Relaxed structures: C2/m As2Te3(100) on P4/nmm LaSF(001)

2 cells of As2Te3(100) on 5 of LaSF(001), with [010] along [100]; the film is strained by +0.7% and +0.4% in the plane and +0.0% along its normal. The learned potential PET-MAD placed the film on the substrate, for up to three pairs of terminations. DFT then relaxed up to 6 Å on each side of the interface, with the rest of the substrate held and the rest of the film rigid, and the same atoms of each slab alone.

The interface (32 As, 30 F, 30 La, 30 S and 48 Te atoms), relaxed in r2SCAN+rVV10:
170
Lattice="4.0386 0 0 0 20.1929 0 0 0 64" pbc="T T F"
S 2.022 0.001 7.208
S 2.022 4.04 7.208
S 2.022 8.078 7.208
S 2.022 12.117 7.208
S 2.022 16.156 7.208
La 0.004 2.014 8.104
La 0.004 6.053 8.104
La 0.004 10.092 8.104
La 0.004 14.13 8.104
La 0.004 18.169 8.104
F 2.022 2.016 9.719
F 0.006 4.034 9.721
F 2.022 6.054 9.719
F 0.006 8.072 9.721
F 2.022 10.093 9.719
F 0.006 12.111 9.721
F 2.022 14.131 9.719
F 0.006 16.15 9.721
F 2.022 18.17 9.719
F 0.006 20.188 9.721
La 2.022 -0.002 11.325
La 2.022 4.037 11.325
La 2.022 8.076 11.325
La 2.022 12.114 11.325
La 2.022 16.153 11.325
S 0 2.019 12.149
S 0 6.058 12.149
S 0 10.097 12.149
S 0 14.135 12.149
S 0 18.174 12.149
S 2.019 0 14.254
S 2.019 4.039 14.254
S 2.019 8.077 14.254
S 2.019 12.116 14.254
S 2.019 16.154 14.254
La 0 2.019 15.076
La 0 6.058 15.076
La 0 10.097 15.076
La 0 14.135 15.076
La 0 18.174 15.076
F 0 0 16.668
F 2.019 2.019 16.668
F 0 4.039 16.668
F 2.019 6.058 16.668
F 0 8.077 16.668
F 2.019 10.097 16.668
F 0 12.116 16.668
F 2.019 14.135 16.668
F 0 16.154 16.668
F 2.019 18.174 16.668
La 2.019 0 18.259
La 2.019 4.039 18.259
La 2.019 8.077 18.259
La 2.019 12.116 18.259
La 2.019 16.154 18.259
S 0 2.019 19.081
S 0 6.058 19.081
S 0 10.097 19.081
S 0 14.135 19.081
S 0 18.174 19.081
S 2.019 0 21.187
S 2.019 4.039 21.187
S 2.019 8.077 21.187
S 2.019 12.116 21.187
S 2.019 16.154 21.187
La 0 2.022 22.005
La 0 6.059 21.985
La 0 10.102 22.024
La 0 14.134 22.023
La 0 18.171 22.018
F 0 0.006 23.604
F 2.019 2.03 23.581
F 0 4.061 23.568
F 2.019 6.056 23.585
F 0 8.049 23.574
F 2.019 10.097 23.588
F 0 12.134 23.633
F 2.019 14.147 23.628
F 0 16.151 23.621
F 2.019 18.164 23.608
La 2.019 0.021 25.181
La 2.019 4.061 25.156
La 2.019 8.043 25.156
La 2.019 12.126 25.238
La 2.019 16.157 25.218
S 0 2.091 26.035
S 4.038 10.018 26.008
S 0 6.05 26.096
S 0 18.186 26.104
S 0 14.152 26.158
Te 2.018 11.046 28.512
Te 2.018 0.21 28.579
As 4.037 1.77 29.518
As 4.038 12.36 29.768
Te 4.037 7.5 29.905
Te 0 17.492 29.97
As 2.018 9.144 31.065
Te 2.016 4.373 31.238
As 2.02 19.072 31.173
Te 2.019 14.512 31.328
Te 0 0.869 31.968
Te 4.037 11.063 32.059
As 4.036 6.172 32.281
As 0 16.239 32.437
Te 2.016 7.867 33.411
As 2.018 3.115 33.559
As 2.018 13.172 33.605
Te 2.019 17.872 33.602
Te 4.037 4.455 34.835
Te 4.037 14.552 34.835
Te 4.034 0.181 35.804
Te 4.034 10.278 35.804
As 2.015 1.522 37.032
As 2.015 11.618 37.032
Te 2.014 6.878 37.201
Te 2.014 16.975 37.201
As 4.035 8.537 38.307
As 4.035 18.633 38.307
Te 4.026 3.716 38.577
Te 4.026 13.813 38.577
Te 2.017 0.312 39.367
Te 2.017 10.409 39.367
As 2.007 5.595 39.63
As 2.007 15.691 39.63
Te 4.026 7.251 40.732
Te 4.026 17.348 40.732
As 4.036 2.514 40.91
As 4.036 12.61 40.91
Te 2.018 3.859 42.138
Te 2.018 13.955 42.138
Te 2.015 9.682 43.107
Te 2.015 19.778 43.107
As 4.035 0.926 44.335
As 4.035 11.022 44.335
Te 4.033 6.282 44.504
Te 4.033 16.379 44.504
As 2.016 7.94 45.61
As 2.016 18.037 45.61
Te 2.007 3.12 45.88
Te 2.007 13.216 45.88
Te 4.036 9.812 46.67
Te 4.036 19.909 46.67
As 4.027 4.998 46.934
As 4.027 15.095 46.934
Te 2.006 6.655 48.035
Te 2.006 16.752 48.035
As 2.017 1.917 48.213
As 2.017 12.014 48.213
Te 4.037 3.263 49.441
Te 4.037 13.359 49.441
Te 4.034 9.085 50.41
Te 4.034 19.182 50.41
As 2.015 0.33 51.638
As 2.015 10.426 51.638
Te 2.013 5.699 51.779
Te 2.013 15.795 51.779
As 4.034 7.359 52.906
As 4.034 17.455 52.906
Te 4.035 2.569 53.21
Te 4.035 12.666 53.21
Te 2.017 9.188 53.956
Te 2.017 19.284 53.956
As 2.013 4.455 54.22
As 2.013 14.551 54.22
Te 4.036 6.112 55.35
Te 4.036 16.208 55.35
As 4.035 1.443 55.575
As 4.035 11.539 55.575
Te 2.011 2.814 56.77
Te 2.011 12.911 56.77

The strained slab of C2/m As2Te3(100) alone (32 As and 48 Te atoms), relaxed in r2SCAN+rVV10:
80
Lattice="4.0386 0 0 0 20.1929 0 0 0 43.2" pbc="T T F"
Te 2.016 0.622 7.499
Te 2.016 10.716 7.5
As 4.035 2.013 8.678
As 4.035 12.106 8.68
Te 4.036 7.455 8.899
Te 4.036 17.552 8.899
As 2.016 9.086 10.018
As 2.016 19.185 10.016
Te 2.017 4.346 10.26
Te 2.017 14.442 10.261
Te 4.036 0.869 11.033
Te 4.036 10.963 11.036
As 4.036 6.159 11.328
As 4.036 16.255 11.327
Te 2.017 7.814 12.439
Te 2.017 17.91 12.437
As 2.018 3.089 12.568
As 2.018 13.184 12.569
Te 4.037 4.46 13.81
Te 4.037 14.557 13.81
Te 4.034 0.187 14.779
Te 4.034 10.283 14.779
As 2.015 1.527 16.007
As 2.015 11.624 16.007
Te 2.014 6.884 16.177
Te 2.014 16.98 16.177
As 4.036 8.542 17.282
As 4.036 18.638 17.282
Te 4.027 3.721 17.553
Te 4.027 13.818 17.553
Te 2.017 0.317 18.343
Te 2.017 10.414 18.343
As 2.008 5.6 18.606
As 2.008 15.696 18.606
Te 4.026 7.256 19.708
Te 4.026 17.353 19.708
As 4.037 2.519 19.886
As 4.037 12.615 19.886
Te 2.018 3.864 21.113
Te 2.018 13.96 21.113
Te 2.015 9.687 22.083
Te 2.015 19.783 22.083
As 4.035 0.931 23.311
As 4.035 11.027 23.311
Te 4.033 6.287 23.48
Te 4.033 16.384 23.48
As 2.016 7.946 24.586
As 2.016 18.042 24.586
Te 2.007 3.125 24.856
Te 2.007 13.222 24.856
Te 4.036 9.818 25.646
Te 4.036 19.914 25.646
As 4.027 5.003 25.909
As 4.027 15.1 25.909
Te 2.007 6.66 27.011
Te 2.007 16.757 27.011
As 2.017 1.923 27.189
As 2.017 12.019 27.189
Te 4.037 3.268 28.417
Te 4.037 13.364 28.417
Te 4.034 9.091 29.386
Te 4.034 19.187 29.386
As 2.015 0.335 30.614
As 2.015 10.431 30.614
Te 2.013 5.704 30.754
Te 2.013 15.8 30.754
As 4.035 7.364 31.882
As 4.035 17.46 31.882
Te 4.036 2.574 32.186
Te 4.036 12.671 32.186
Te 2.017 9.193 32.932
Te 2.017 19.29 32.932
As 2.013 4.46 33.196
As 2.013 14.556 33.196
Te 4.036 6.117 34.326
Te 4.036 16.213 34.326
As 4.035 1.448 34.55
As 4.035 11.544 34.55
Te 2.011 2.82 35.746
Te 2.011 12.916 35.746
